Relaxed structures from a DFT study of these cases:
- interstitial N in W5Si3 (I4/mcm)
- off-center N on Si's site in W5Si3 (I4/mcm)
- off-center N on W's site in W5Si3 (I4/mcm)

They can include metastable forms and reference structures, such as a clean host or a free molecule. Learned potentials proposed many of the starting structures, and made any amorphous part.

A periodic cell (NSi71W120), relaxed in r2SCAN:
192
Lattice="9.6167 9.6167 0 9.6167 -9.6167 0 0 9.6167 -14.8322" pbc="T T T"
W 15.135 6.97 -14.823
W 10.341 7.448 -14.826
Si 16.038 11.23 -14.831
Si 6.406 11.272 -14.781
W 8.915 11.675 -14.755
W 4.064 12.286 -14.813
Si 11.229 12.785 -14.789
W 6.909 13.76 -14.759
Si 9.614 -0.008 -13.6
Si 4.798 4.806 -13.604
W 9.61 4.808 -13.601
Si 14.408 4.811 -13.581
W 4.799 9.612 -13.596
Si 9.624 9.573 -13.57
W 14.425 9.611 -13.594
W 9.597 14.414 -13.636
W 7.463 0.722 -12.36
Si 12.801 1.61 -12.363
W 10.336 2.147 -12.365
W 5.53 2.658 -12.357
Si 7.999 3.191 -12.364
W 12.266 4.084 -12.355
W 6.951 5.53 -12.367
Si 11.232 6.425 -12.363
W 4.078 6.954 -12.375
W 13.705 6.958 -12.354
W 8.885 7.456 -12.354
W 18.499 7.462 -12.358
Si 6.422 8.002 -12.376
Si 16.039 8.004 -12.355
W 2.143 8.878 -12.364
W 7.464 10.334 -12.358
Si 12.82 11.226 -12.358
Si 7.998 12.796 -12.381
W 12.269 13.692 -12.358
Si 11.221 16.028 -12.372
W 16.566 5.539 -12.339
W 11.773 8.894 -12.341
W 10.37 11.754 -12.291
W 5.519 12.265 -12.33
Si 9.615 -0.004 -11.127
Si 4.804 4.808 -11.129
W 9.613 4.809 -11.132
Si 14.421 4.807 -11.116
W 4.8 9.605 -11.125
Si 9.617 9.608 -11.111
W 14.426 9.614 -11.118
W 9.602 14.421 -11.147
W 10.342 -2.156 -9.89
W 7.467 -0.725 -9.886
W 11.766 0.723 -9.895
Si 6.424 1.613 -9.887
W 8.888 2.151 -9.894
W 4.087 2.656 -9.884
W 13.695 2.654 -9.881
Si 11.23 3.193 -9.897
W 6.957 4.083 -9.898
W 16.579 4.08 -9.885
W 2.654 5.528 -9.893
W 12.276 5.533 -9.885
Si 8 6.423 -9.892
Si 17.62 6.424 -9.884
W 5.53 6.958 -9.898
W 15.154 6.961 -9.88
W 10.346 7.463 -9.885
Si 3.19 7.997 -9.887
Si 12.813 8.001 -9.885
W 7.465 8.887 -9.884
W 11.778 10.342 -9.864
Si 6.419 11.225 -9.895
W 8.886 11.767 -9.88
Si 11.231 12.81 -9.89
Si 9.616 0.001 -8.654
Si 4.809 4.81 -8.656
W 9.617 4.806 -8.663
W 4.809 9.614 -8.653
W 9.618 14.425 -8.662
Si 14.43 4.81 -8.649
Si 9.621 9.62 -8.647
W 14.431 9.616 -8.643
Si 11.232 -3.191 -7.413
W 8.891 -2.147 -7.415
Si 6.432 -1.605 -7.391
W 11.769 -0.726 -7.423
W 7.465 0.732 -7.415
Si 3.199 1.621 -7.406
Si 12.817 1.615 -7.417
W 10.361 2.151 -7.443
W 5.54 2.66 -7.42
W 15.156 2.659 -7.42
Si 8.009 3.202 -7.414
W 2.66 4.092 -7.416
W 12.28 4.087 -7.422
W 6.961 5.539 -7.438
W 16.578 5.539 -7.413
Si 11.24 6.43 -7.437
W 4.087 6.957 -7.419
W 13.71 6.966 -7.408
W 8.895 7.47 -7.42
Si 6.426 8.004 -7.419
W 11.777 8.893 -7.411
W 7.468 10.346 -7.417
W 10.347 11.774 -7.411
Si 8.006 12.816 -7.415
W 9.618 -4.801 -6.183
W 4.825 0.019 -6.168
Si 9.616 0 -6.181
W 14.425 0 -6.182
Si 4.825 4.805 -6.18
W 9.63 4.823 -6.201
Si 14.429 4.811 -6.179
Si 9.624 9.621 -6.179
W 11.77 0.726 -4.95
W 8.922 2.172 -5.012
W 4.093 2.668 -4.953
Si 11.243 3.2 -4.958
W 12.273 5.543 -4.956
Si 8.003 6.447 -4.97
W 5.532 6.961 -4.963
W 10.356 7.465 -4.957
Si 8.001 -3.172 -4.942
W 10.349 -2.141 -4.947
Si 12.813 -1.614 -4.939
W 7.467 -0.685 -4.887
Si 16.041 1.622 -4.947
Si 6.452 1.663 -4.881
W 13.707 2.657 -4.947
Si 1.617 3.203 -4.937
W 6.999 4.118 -4.932
W 16.58 4.093 -4.945
W 2.666 5.536 -4.942
W 15.149 6.965 -4.941
Si 12.825 8.018 -4.934
W 7.467 8.902 -4.949
W 11.774 10.351 -4.937
W 8.892 11.771 -4.945
W 9.614 -4.798 -3.711
W 4.839 0.029 -3.694
Si 9.601 0.022 -3.715
W 14.44 -0.006 -3.711
Si 4.829 4.809 -3.71
W 9.597 4.821 -3.746
Si 14.42 4.812 -3.712
Si 9.624 9.611 -3.71
W 6.952 -4.08 -2.475
Si 11.226 -3.179 -2.475
W 13.709 -2.665 -2.482
W 8.867 -2.134 -2.479
Si 6.447 -1.561 -2.475
W 11.765 -0.715 -2.487
W 17.084 0.72 -2.475
Si 3.169 1.608 -2.473
Si 12.827 1.609 -2.471
W 0.719 2.161 -2.476
W 10.322 2.157 -2.527
W 5.447 2.659 -2.455
W 15.154 2.662 -2.476
Si 17.616 3.196 -2.477
W 2.662 4.091 -2.471
W 12.276 4.073 -2.493
W 6.98 5.514 -2.485
W 13.705 6.97 -2.472
W 8.902 7.453 -2.472
Si 6.429 7.982 -2.477
W 11.775 8.865 -2.475
W 7.55 1.074 -2.393
Si 11.192 6.367 -2.381
N 8.547 2.777 -1.815
W 9.418 4.593 -1.314
W 9.61 -4.801 -1.241
W 4.82 0.019 -1.23
Si 9.64 -0.036 -1.224
W 14.429 -0.004 -1.237
Si 4.82 4.819 -1.234
Si 14.418 4.806 -1.241
Si 9.62 9.617 -1.241
W 8.885 -7.469 -0.001
Si 11.22 -6.424 -0.011
W 6.955 -5.531 -0.003
W 12.273 -4.087 -0.006
Si 7.989 -3.185 -0.006
W 5.517 -2.656 -0.006
Si 3.184 -1.626 -0.014
Si 12.807 -1.621 -0.005
W 7.46 -0.712 -0.049
W 17.083 -0.729 -0.006
W 2.15 0.719 -0.005
W 11.772 0.699 0.001
W 13.702 2.654 -0.001
W 12.237 5.495 -0.03
Si 8.001 6.421 -0.037
W 10.328 7.448 -0.011

A periodic cell (NSi71W120), relaxed in r2SCAN:
192
Lattice="9.6167 9.6167 0 9.6167 -9.6167 0 0 9.6167 -14.8322" pbc="T T T"
W 12.251 5.544 -14.821
W 15.112 6.964 -14.821
W 7.464 8.866 -14.821
Si 16.039 11.228 -14.829
Si 7.97 16.049 -14.786
Si 6.413 11.196 -14.744
W 6.838 13.741 -14.691
Si 9.611 -0.009 -13.603
Si 4.802 4.803 -13.601
W 9.613 4.807 -13.6
Si 14.355 4.828 -13.551
W 4.784 9.594 -13.59
Si 9.596 9.644 -13.618
W 14.408 9.626 -13.596
W 9.593 14.416 -13.626
W 7.464 0.726 -12.358
Si 12.803 1.612 -12.368
W 10.332 2.145 -12.364
W 5.523 2.654 -12.362
Si 7.995 3.194 -12.364
W 6.954 5.532 -12.365
Si 11.226 6.43 -12.364
W 4.07 6.949 -12.36
W 8.891 7.471 -12.365
W 18.499 7.466 -12.355
Si 6.415 7.995 -12.358
Si 16.028 8.024 -12.363
W 2.139 8.884 -12.37
W 11.75 8.906 -12.367
W 7.457 10.334 -12.357
Si 12.79 11.238 -12.36
W 10.305 11.775 -12.385
Si 7.975 12.82 -12.36
W 12.266 13.696 -12.368
Si 11.218 16.031 -12.371
W 12.255 4.076 -12.349
W 16.551 5.58 -12.281
W 13.691 6.98 -12.333
W 5.516 12.274 -12.342
Si 9.613 -0.003 -11.127
Si 4.804 4.806 -11.126
W 9.612 4.811 -11.131
Si 14.408 4.814 -11.104
W 4.797 9.608 -11.122
Si 9.613 9.623 -11.132
W 14.417 9.625 -11.12
W 9.61 14.425 -11.138
W 10.338 -2.153 -9.888
W 7.461 -0.718 -9.883
W 11.767 0.719 -9.894
Si 6.419 1.618 -9.884
W 8.89 2.15 -9.895
W 4.08 2.661 -9.889
W 13.692 2.655 -9.88
Si 11.229 3.191 -9.893
W 6.959 4.082 -9.892
W 16.575 4.077 -9.886
W 2.654 5.527 -9.889
W 12.266 5.539 -9.884
Si 8.001 6.426 -9.894
Si 17.616 6.425 -9.879
W 5.531 6.955 -9.892
W 15.147 6.973 -9.862
W 10.339 7.474 -9.891
Si 3.19 7.995 -9.881
Si 12.806 8.009 -9.886
W 7.465 8.891 -9.889
W 11.766 10.347 -9.887
Si 6.42 11.228 -9.895
W 8.891 11.77 -9.889
Si 11.228 12.81 -9.902
Si 9.619 -0.001 -8.655
W 9.617 4.809 -8.662
W 4.812 9.615 -8.652
Si 9.62 9.623 -8.654
W 9.622 14.422 -8.659
Si 4.811 4.805 -8.65
Si 14.43 4.812 -8.646
W 14.421 9.627 -8.645
W 8.902 -2.152 -7.416
Si 6.429 -1.609 -7.409
W 11.772 -0.726 -7.417
W 7.471 0.73 -7.42
Si 3.204 1.624 -7.392
Si 12.82 1.611 -7.415
W 10.353 2.15 -7.439
W 5.54 2.656 -7.409
W 15.16 2.657 -7.418
Si 8.012 3.198 -7.411
W 2.667 4.084 -7.412
W 12.282 4.082 -7.422
W 6.962 5.543 -7.434
W 16.585 5.538 -7.411
Si 1.623 6.421 -7.411
Si 11.24 6.431 -7.435
W 4.091 6.955 -7.415
W 13.703 6.967 -7.413
W 8.901 7.471 -7.422
Si 6.431 8.001 -7.42
W 11.775 8.904 -7.411
W 7.472 10.344 -7.42
W 10.35 11.77 -7.415
Si 8.01 12.813 -7.415
W 9.63 -4.811 -6.182
W 4.828 0.015 -6.169
Si 9.621 0.009 -6.184
W 14.438 -0.012 -6.18
Si 4.821 4.8 -6.169
W 9.638 4.815 -6.2
Si 14.434 4.812 -6.181
Si 9.624 9.62 -6.18
W 7.48 -0.724 -4.958
W 11.782 0.715 -4.964
Si 11.266 3.191 -4.977
W 7.001 4.099 -4.979
W 12.283 5.545 -4.958
Si 8.018 6.426 -4.968
W 10.355 7.465 -4.954
Si 8.015 -3.197 -4.938
W 10.352 -2.15 -4.94
Si 12.821 -1.622 -4.941
Si 6.475 1.633 -4.878
Si 16.056 1.609 -4.948
W 8.933 2.179 -4.945
W 4.136 2.657 -4.875
W 13.723 2.651 -4.95
Si 1.646 3.191 -4.938
W 16.585 4.08 -4.947
W 2.68 5.533 -4.94
W 5.55 6.945 -4.928
W 15.163 6.963 -4.94
Si 12.829 8.013 -4.939
W 7.476 8.888 -4.945
W 11.778 10.338 -4.941
W 8.909 11.77 -4.946
W 9.633 -4.815 -3.71
W 4.834 0.02 -3.694
Si 9.62 0.016 -3.718
W 14.438 -0.005 -3.709
Si 4.86 4.786 -3.692
W 9.63 4.787 -3.743
Si 14.431 4.813 -3.714
Si 9.621 9.611 -3.711
W 6.974 -4.095 -2.476
Si 11.25 -3.203 -2.473
W 13.72 -2.673 -2.481
W 8.902 -2.15 -2.476
Si 6.415 -1.648 -2.476
W 11.768 -0.725 -2.485
W 7.452 0.632 -2.466
W 17.081 0.716 -2.475
Si 3.25 1.633 -2.468
Si 12.816 1.61 -2.486
W 0.737 2.143 -2.472
W 10.374 2.175 -2.528
W 15.154 2.66 -2.476
Si 17.629 3.184 -2.476
W 2.687 4.058 -2.471
W 12.275 4.093 -2.486
W 13.679 6.962 -2.475
W 8.885 7.461 -2.491
Si 6.432 7.963 -2.465
W 11.775 8.9 -2.473
W 5.854 2.713 -2.372
W 7.058 5.377 -2.45
Si 11.198 6.4 -2.424
N 7.708 3.565 -1.604
Si 9.621 0.02 -1.256
W 9.496 4.697 -1.3
W 9.625 -4.813 -1.241
W 4.819 -0.005 -1.228
W 14.429 -0.005 -1.238
Si 4.787 4.827 -1.212
Si 14.427 4.81 -1.241
Si 9.612 9.609 -1.241
W 8.852 2.183 -0.15
W 8.892 -7.469 -0.003
Si 11.233 -6.431 -0.005
W 6.957 -5.54 -0.002
Si 8.001 -3.204 -0.011
W 5.525 -2.662 -0.003
W 10.328 -2.136 -0.008
Si 3.173 -1.634 -0.018
Si 12.793 -1.602 -0.003
W 17.074 -0.725 -0.001
W 2.149 0.711 -0.003
W 11.75 0.738 -0.006
W 4.083 2.658 -0.034
W 13.701 2.655 -0.014
Si 11.216 3.188 -0.018
W 12.26 5.509 -0.006
W 10.305 7.431 -0.027

A periodic cell (NSi72W119), relaxed in r2SCAN:
192
Lattice="9.6167 9.6167 0 9.6167 -9.6167 0 0 9.6167 -14.8322" pbc="T T T"
Si 11.245 3.195 -14.831
W 12.293 5.529 -14.828
W 15.18 6.927 -14.83
W 17.084 8.906 -14.83
Si 6.479 11.195 -14.807
W 7.129 13.61 -14.765
W 12.277 15.135 -14.827
N 8.701 12.656 -13.778
Si 9.618 0.006 -13.598
Si 4.801 4.797 -13.597
W 9.618 4.805 -13.599
Si 14.475 4.778 -13.602
W 4.794 9.6 -13.59
W 14.418 9.617 -13.604
Si 9.554 9.673 -13.637
W 9.66 14.465 -13.606
W 10.19 11.84 -12.566
W 7.467 0.723 -12.359
Si 12.799 1.61 -12.356
W 10.334 2.155 -12.363
W 5.521 2.642 -12.364
Si 7.993 3.192 -12.364
W 12.279 4.081 -12.363
W 6.959 5.525 -12.366
Si 11.234 6.426 -12.379
W 13.696 6.949 -12.374
W 8.898 7.467 -12.361
W 18.524 7.476 -12.364
Si 6.41 7.967 -12.374
Si 16.035 8.008 -12.365
W 2.145 8.904 -12.356
W 11.733 8.906 -12.383
Si 12.759 11.238 -12.401
W 5.507 12.243 -12.358
W 12.261 13.688 -12.361
W 16.584 5.555 -12.348
Si 1.633 6.438 -12.335
W 4.078 6.948 -12.349
W 7.422 10.242 -12.282
Si 7.894 12.798 -12.135
Si 9.613 0.006 -11.121
Si 4.802 4.796 -11.129
W 9.615 4.804 -11.128
Si 14.421 4.804 -11.125
W 4.789 9.595 -11.114
Si 9.617 9.632 -11.143
W 14.406 9.622 -11.132
W 9.611 14.456 -11.124
W 10.33 -2.145 -9.882
W 7.458 -0.721 -9.888
W 11.765 0.724 -9.882
Si 6.413 1.616 -9.893
W 8.888 2.15 -9.887
W 4.065 2.654 -9.899
W 13.694 2.653 -9.871
Si 11.228 3.193 -9.892
W 6.955 4.08 -9.886
W 2.659 5.524 -9.889
W 12.268 5.534 -9.897
Si 7.999 6.414 -9.901
Si 17.61 6.43 -9.874
W 5.531 6.952 -9.887
W 15.136 6.964 -9.889
W 10.331 7.467 -9.896
Si 3.183 7.991 -9.867
Si 12.799 8.002 -9.907
W 7.456 8.871 -9.86
W 11.757 10.336 -9.902
Si 6.418 11.232 -9.873
W 8.899 11.765 -9.889
Si 11.213 12.808 -9.919
W 16.552 4.102 -9.837
Si 4.805 4.803 -8.651
W 9.617 4.809 -8.656
Si 9.612 9.614 -8.658
W 14.418 9.618 -8.658
W 9.62 14.428 -8.651
Si 9.612 0.002 -8.648
Si 14.408 4.816 -8.647
W 4.804 9.614 -8.647
Si 11.232 -3.194 -7.409
W 8.887 -2.148 -7.413
Si 6.42 -1.608 -7.415
W 11.768 -0.728 -7.416
W 7.463 0.728 -7.417
Si 3.192 1.619 -7.422
Si 12.811 1.614 -7.408
W 10.342 2.153 -7.414
W 5.531 2.659 -7.415
W 15.151 2.658 -7.409
Si 8.001 3.195 -7.419
W 2.656 4.083 -7.415
W 12.271 4.084 -7.418
W 6.96 5.528 -7.414
W 16.576 5.545 -7.404
Si 11.233 6.428 -7.426
W 4.081 6.954 -7.408
W 13.7 6.966 -7.423
W 8.894 7.463 -7.416
Si 6.424 7.995 -7.417
W 11.765 8.901 -7.422
W 7.465 10.344 -7.413
W 10.342 11.769 -7.414
Si 8.003 12.811 -7.424
W 9.614 -4.806 -6.179
W 4.806 0.003 -6.182
Si 9.617 -0.002 -6.178
W 14.429 -0.009 -6.177
Si 4.812 4.804 -6.172
W 9.623 4.806 -6.188
Si 14.427 4.811 -6.18
Si 9.618 9.617 -6.184
W 11.777 0.726 -4.961
W 8.882 2.149 -4.964
W 13.706 2.654 -4.951
W 12.281 5.535 -4.962
Si 12.81 8.005 -4.954
Si 8.006 -3.192 -4.926
W 10.344 -2.154 -4.944
Si 12.809 -1.614 -4.922
W 7.464 -0.727 -4.946
Si 6.419 1.614 -4.94
Si 16.047 1.614 -4.948
W 4.09 2.659 -4.936
Si 1.622 3.197 -4.947
Si 11.235 3.186 -4.922
W 6.969 4.077 -4.923
W 16.584 4.082 -4.947
W 2.666 5.534 -4.935
Si 8.001 6.422 -4.948
W 5.534 6.956 -4.94
W 15.152 6.963 -4.942
W 10.344 7.47 -4.946
W 7.47 8.89 -4.949
W 11.77 10.345 -4.947
W 8.899 11.769 -4.944
W 9.628 -4.807 -3.706
W 4.806 -0.003 -3.708
Si 9.627 -0.004 -3.707
W 14.433 -0.003 -3.708
Si 4.826 4.798 -3.692
W 9.626 4.82 -3.727
Si 14.441 4.81 -3.714
Si 9.621 9.622 -3.712
W 6.971 -4.081 -2.466
Si 11.243 -3.196 -2.453
W 13.709 -2.672 -2.465
W 8.916 -2.139 -2.46
Si 6.429 -1.625 -2.46
W 11.76 -0.72 -2.462
W 7.471 0.704 -2.492
W 17.085 0.723 -2.475
Si 3.212 1.621 -2.474
Si 12.824 1.616 -2.465
W 10.364 2.136 -2.534
W 0.733 2.153 -2.471
W 15.161 2.658 -2.481
Si 17.627 3.194 -2.475
W 2.677 4.08 -2.466
W 12.299 4.1 -2.499
W 6.972 5.527 -2.454
Si 11.246 6.434 -2.485
W 13.705 6.961 -2.486
W 8.897 7.48 -2.48
Si 6.429 7.994 -2.479
W 11.775 8.9 -2.479
W 5.587 2.646 -2.424
Si 8.062 3.184 -2.437
W 9.64 4.846 -1.27
W 9.624 -4.814 -1.235
W 4.811 -0.007 -1.232
W 14.433 -0.015 -1.236
Si 9.572 0.113 -1.211
Si 4.855 4.782 -1.214
Si 14.431 4.81 -1.24
Si 9.619 9.623 -1.241
Si 11.202 3.157 -0.14
W 8.894 -7.462 -0.003
W 6.963 -5.538 -0.003
Si 8.009 -3.186 0.001
W 5.525 -2.68 0.001
W 10.349 -2.139 -0.006
Si 3.192 -1.623 -0.002
Si 12.811 -1.618 -0.003
W 7.464 -0.714 -0.002
W 2.145 0.723 -0.002
W 11.738 0.746 -0.012
Si 16.04 1.614 -0.003
W 4.092 2.638 0.001
W 13.709 2.657 -0.014
Si 8.013 6.43 -0.011
W 10.343 7.488 -0.018

A periodic cell (NSi72W119), relaxed in r2SCAN:
192
Lattice="9.6167 9.6167 0 9.6167 -9.6167 0 0 9.6167 -14.8322" pbc="T T T"
Si 9.611 -0.007 -13.596
Si 4.811 4.81 -13.597
W 9.611 4.81 -13.598
Si 14.391 4.814 -13.592
W 4.796 9.611 -13.597
W 14.431 9.606 -13.598
Si 9.565 9.764 -13.628
W 9.598 14.395 -13.593
W 7.464 0.72 -12.355
Si 12.817 1.62 -12.36
W 10.341 2.147 -12.363
W 5.539 2.66 -12.355
Si 8.004 3.194 -12.36
W 12.264 4.083 -12.359
W 6.964 5.542 -12.368
W 16.571 5.503 -12.384
Si 1.618 6.421 -12.374
Si 11.228 6.434 -12.376
W 13.691 6.96 -12.358
W 8.905 7.489 -12.377
W 18.519 7.455 -12.36
Si 6.418 7.994 -12.379
Si 16.045 7.985 -12.362
W 2.149 8.894 -12.358
W 11.743 8.908 -12.375
Si 12.822 11.234 -12.377
W 5.565 12.273 -12.408
W 4.077 6.956 -12.349
W 7.456 10.317 -12.334
W 10.367 11.763 -12.278
W 12.285 13.711 -12.347
Si 8.02 12.773 -12.156
Si 9.617 -0.006 -11.124
Si 4.816 4.807 -11.123
W 9.616 4.817 -11.129
Si 14.423 4.799 -11.129
W 4.804 9.617 -11.123
Si 9.617 9.615 -11.125
W 14.427 9.614 -11.126
W 9.633 14.453 -11.112
W 10.346 -2.148 -9.877
W 7.467 -0.732 -9.893
W 11.77 0.728 -9.889
Si 6.426 1.613 -9.888
W 8.895 2.15 -9.894
W 4.088 2.653 -9.884
W 13.705 2.655 -9.893
Si 11.233 3.196 -9.894
W 6.964 4.085 -9.891
W 16.57 4.092 -9.881
W 2.666 5.529 -9.873
W 12.275 5.539 -9.895
Si 8.001 6.427 -9.902
Si 17.619 6.423 -9.878
W 5.531 6.961 -9.894
W 15.148 6.954 -9.893
W 10.339 7.468 -9.889
Si 3.192 8.001 -9.886
Si 12.805 8.008 -9.907
W 7.46 8.889 -9.879
W 11.771 10.347 -9.873
Si 6.42 11.234 -9.879
Si 11.234 12.807 -9.902
W 8.888 11.757 -9.839
Si 9.616 0.001 -8.655
Si 4.811 4.808 -8.651
W 9.616 4.81 -8.658
Si 14.421 4.81 -8.653
W 4.808 9.615 -8.651
W 14.428 9.609 -8.653
Si 9.62 9.609 -8.645
W 9.626 14.423 -8.645
Si 11.234 -3.193 -7.407
W 8.891 -2.153 -7.416
Si 6.425 -1.617 -7.412
W 11.77 -0.724 -7.422
W 7.465 0.724 -7.427
Si 3.199 1.614 -7.417
Si 12.816 1.614 -7.415
W 10.351 2.152 -7.426
W 5.533 2.658 -7.418
W 15.15 2.658 -7.414
Si 8.003 3.194 -7.426
Si 17.62 3.194 -7.406
W 2.66 4.083 -7.406
W 12.276 4.083 -7.426
W 6.961 5.535 -7.425
W 16.577 5.535 -7.407
Si 11.234 6.424 -7.425
W 4.086 6.961 -7.412
W 13.703 6.961 -7.42
W 8.891 7.464 -7.417
Si 6.425 8 -7.42
W 11.77 8.892 -7.41
W 7.465 10.341 -7.405
W 10.351 11.769 -7.406
W 9.616 -4.807 -6.174
W 4.808 -0.002 -6.181
Si 9.62 -0.008 -6.187
W 14.428 -0.007 -6.179
Si 4.804 4.81 -6.179
W 9.626 4.806 -6.187
Si 14.428 4.808 -6.181
Si 9.616 9.618 -6.177
W 7.46 -0.728 -4.953
W 11.771 0.73 -4.96
Si 6.42 1.617 -4.953
W 8.888 2.141 -4.993
W 6.954 4.092 -4.951
W 12.283 5.529 -4.959
Si 8.002 6.423 -4.955
W 10.346 7.468 -4.956
Si 8.001 -3.19 -4.93
W 10.339 -2.149 -4.944
Si 12.805 -1.609 -4.925
Si 16.043 1.613 -4.944
W 4.088 2.655 -4.939
W 13.705 2.653 -4.949
Si 1.616 3.196 -4.938
Si 11.234 3.191 -4.93
W 16.581 4.085 -4.941
W 2.658 5.539 -4.937
W 5.531 6.954 -4.939
W 15.148 6.961 -4.939
Si 12.809 8.001 -4.946
W 7.467 8.885 -4.939
W 11.77 10.344 -4.944
W 8.895 11.767 -4.938
W 9.616 -4.8 -3.704
W 4.804 0 -3.709
Si 9.617 -0.001 -3.708
W 14.427 -0.003 -3.707
Si 4.806 4.799 -3.703
W 9.633 4.836 -3.72
Si 14.432 4.807 -3.709
Si 9.617 9.611 -3.708
Si 8.02 3.156 -2.676
W 10.367 2.146 -2.554
W 6.964 -4.075 -2.464
Si 11.228 -3.182 -2.456
W 13.691 -2.656 -2.474
W 8.905 -2.127 -2.455
Si 6.418 -1.623 -2.453
W 11.743 -0.708 -2.457
W 7.456 0.701 -2.498
W 17.081 0.72 -2.477
Si 3.2 1.62 -2.472
Si 12.822 1.618 -2.455
W 0.724 2.147 -2.469
W 15.156 2.661 -2.477
Si 17.621 3.194 -2.472
W 2.648 4.083 -2.473
W 12.285 4.094 -2.485
Si 11.234 6.421 -2.458
W 13.694 6.956 -2.483
W 8.903 7.455 -2.472
Si 6.428 7.985 -2.47
W 11.766 8.894 -2.474
W 5.565 2.656 -2.424
W 6.954 5.503 -2.448
W 9.611 -4.807 -1.234
W 4.796 -0.005 -1.235
W 14.431 -0.01 -1.234
Si 9.565 0.147 -1.204
Si 4.774 4.814 -1.24
W 9.598 4.778 -1.239
Si 14.427 4.81 -1.235
Si 9.611 9.61 -1.236
W 8.891 -7.466 0
Si 11.228 -6.423 0
W 6.96 -5.537 0
W 12.24 -4.07 0
Si 8.005 -3.171 0
W 5.523 -2.669 0
W 15.149 -2.682 0
W 10.334 -2.105 0
Si 3.193 -1.628 0
Si 12.8 -1.613 0
W 7.468 -0.688 0
W 17.077 -0.712 0
W 2.136 0.717 0
W 11.754 0.74 0
Si 6.465 1.6 0
Si 16.039 1.614 0
W 4.073 2.651 0
W 13.712 2.658 0
Si 11.19 3.123 0
N 8.7 3.316 0
W 6.955 4.094 0
W 12.26 5.498 0
Si 8.009 6.456 0
W 10.355 7.461 0
